Relaxed surfaces of MnAsNi6 (Fm-3m)

Miller indices refer to the conventional cell with roughly a = 7.1 Å. A slab's termination, or an adsorbate's site, needn't be the most stable one. Unless it was free, the lattice is the bulk crystal's, which may come from another functional.

A (111) slab (3 As, 3 Mn and 18 Ni atoms, net moment 21.8 μB), relaxed in r2SCAN+rVV10 with the first 8 atoms held:
24
Lattice="5.0064 0 0 -2.5032 4.3357 0 0 0 24.4993" pbc="T T F"
Ni 0 1.445 11.228
As 2.503 1.445 11.228
Ni -1.252 3.613 11.228
Ni 1.252 3.613 11.228
Ni 1.252 0.723 13.272
Ni 3.755 0.723 13.272
Mn 0 2.89 13.272
Ni 2.503 2.89 13.272
As 0 2.89 7.107
Ni 1.262 0.728 7.183
Ni 3.745 0.728 7.183
Ni 2.503 2.879 7.183
Mn 0 0 9.181
Ni -1.246 2.171 9.183
Ni 1.246 2.171 9.183
Ni 0 4.329 9.183
As 0 0 15.276
Ni 2.503 0.016 15.316
Ni 1.265 2.16 15.316
Ni 3.741 2.16 15.316
Ni 0 1.436 17.275
Ni -1.259 3.618 17.275
Ni 1.259 3.618 17.275
Mn 2.503 1.445 17.536

A (331) slab (7 As, 7 Mn and 42 Ni atoms, net moment 50 μB), relaxed in r2SCAN+rVV10 with the first 20 atoms held:
56
Lattice="5.0064 0 0 2.5032 10.9112 0 0 0 25.6501" pbc="T T F"
Mn 0 0 11.201
Ni 2.503 0 11.201
Ni 1.252 5.456 11.201
Ni 3.755 5.456 11.201
Ni 1.252 2.01 12.013
Ni 3.755 2.01 12.013
As 2.503 7.466 12.013
Ni 5.006 7.466 12.013
Mn 2.503 4.02 12.825
Ni 5.006 4.02 12.825
Ni 3.755 9.476 12.825
Ni 6.258 9.476 12.825
As 2.503 0.574 13.637
Ni 5.006 0.574 13.637
Ni 3.755 6.03 13.637
Ni 6.258 6.03 13.637
Ni 1.252 2.584 14.449
Ni 3.755 2.584 14.449
Ni 2.503 8.04 14.449
Mn 5.006 8.04 14.449
Ni 1.239 0.885 7.315
Ni 3.767 0.885 7.315
Mn 2.503 2.951 7.787
Ni 5.006 2.866 8.045
Ni 3.731 8.351 8.078
Ni 6.282 8.351 8.078
As 5.006 10.283 8.674
Ni 1.249 4.855 8.8
Ni 3.758 4.855 8.8
Ni 2.503 10.324 8.811
Ni 2.503 6.852 9.534
Mn 5.006 6.856 9.509
Ni 1.272 1.443 9.602
Ni 3.734 1.443 9.602
Ni 2.503 3.442 10.367
As 5.006 3.445 10.41
Ni 3.76 8.886 10.419
Ni 6.253 8.886 10.419
As 5.006 4.593 15.187
Ni 2.503 4.605 15.319
Ni 3.744 10.018 15.256
Ni 6.269 10.018 15.256
Ni 2.503 1.096 16.001
Mn 5.006 1.14 16.065
Ni 3.73 6.669 16.124
Ni 6.282 6.669 16.124
Ni 1.285 3.103 16.94
Ni 3.722 3.103 16.94
As 2.503 8.597 16.92
Ni 5.006 8.631 16.869
Ni 5.006 5.073 17.397
Ni 3.752 10.587 17.641
Ni 6.261 10.587 17.641
Mn 2.503 5.179 17.778
As 2.503 1.589 18.373
Ni 5.006 1.679 18.432

A (110) slab (5 As, 5 Mn and 30 Ni atoms, net moment 35.3 μB), relaxed in r2SCAN+rVV10 with the first 16 atoms held:
40
Lattice="5.0064 0 0 0 7.0801 0 0 0 25.5444" pbc="T T F"
Mn 0 0 10.895
Ni 2.503 0 10.895
As 0 3.54 10.895
Ni 2.503 3.54 10.895
Ni 1.252 1.77 12.146
Ni 3.755 1.77 12.146
Ni 1.252 5.31 12.146
Ni 3.755 5.31 12.146
Ni 0 0 13.398
As 2.503 0 13.398
Ni 0 3.54 13.398
Mn 2.503 3.54 13.398
Ni 1.252 1.77 14.65
Ni 3.755 1.77 14.65
Ni 1.252 5.31 14.65
Ni 3.755 5.31 14.65
Ni 1.233 1.753 7.275
Ni 3.774 1.753 7.275
Ni 1.233 5.327 7.275
Ni 3.774 5.327 7.275
As 2.503 0 8.282
Mn 2.503 3.54 8.326
Ni 0 0 8.427
Ni 0 3.54 8.358
Ni 1.256 1.781 9.672
Ni 3.751 1.781 9.672
Ni 1.256 5.299 9.672
Ni 3.751 5.299 9.672
Ni 2.503 0 15.833
As 0 3.54 15.812
Mn 0 0 15.906
Ni 2.503 3.54 15.957
Ni 1.271 1.729 17.192
Ni 3.736 1.729 17.192
Ni 1.271 5.351 17.192
Ni 3.736 5.351 17.192
Ni 0 3.54 18.097
As 2.503 0 18.273
Ni 0 0 18.359
Mn 2.503 3.54 18.486

A (100) slab (3 As, 3 Mn and 18 Ni atoms, net moment 21.5 μB), relaxed in r2SCAN+rVV10 with the first 8 atoms held:
24
Lattice="5.0064 0 0 0 5.0064 0 0 0 23.1302" pbc="T T F"
As 0 0 10.68
Ni 2.503 0 10.68
Ni 0 2.503 10.68
Mn 2.503 2.503 10.68
Ni 1.252 1.252 12.45
Ni 3.755 1.252 12.45
Ni 1.252 3.755 12.45
Ni 3.755 3.755 12.45
Mn 0 0 7.061
Ni 2.503 0 7.217
Ni 0 2.503 7.217
As 2.503 2.503 7.151
Ni 1.248 1.248 8.911
Ni 3.759 1.248 8.911
Ni 1.248 3.759 8.911
Ni 3.759 3.759 8.911
Mn 0 0 14.242
Ni 2.503 0 14.21
Ni 0 2.503 14.21
As 2.503 2.503 14.236
Ni 1.25 1.25 15.91
Ni 3.756 1.25 15.91
Ni 1.25 3.756 15.91
Ni 3.756 3.756 15.91
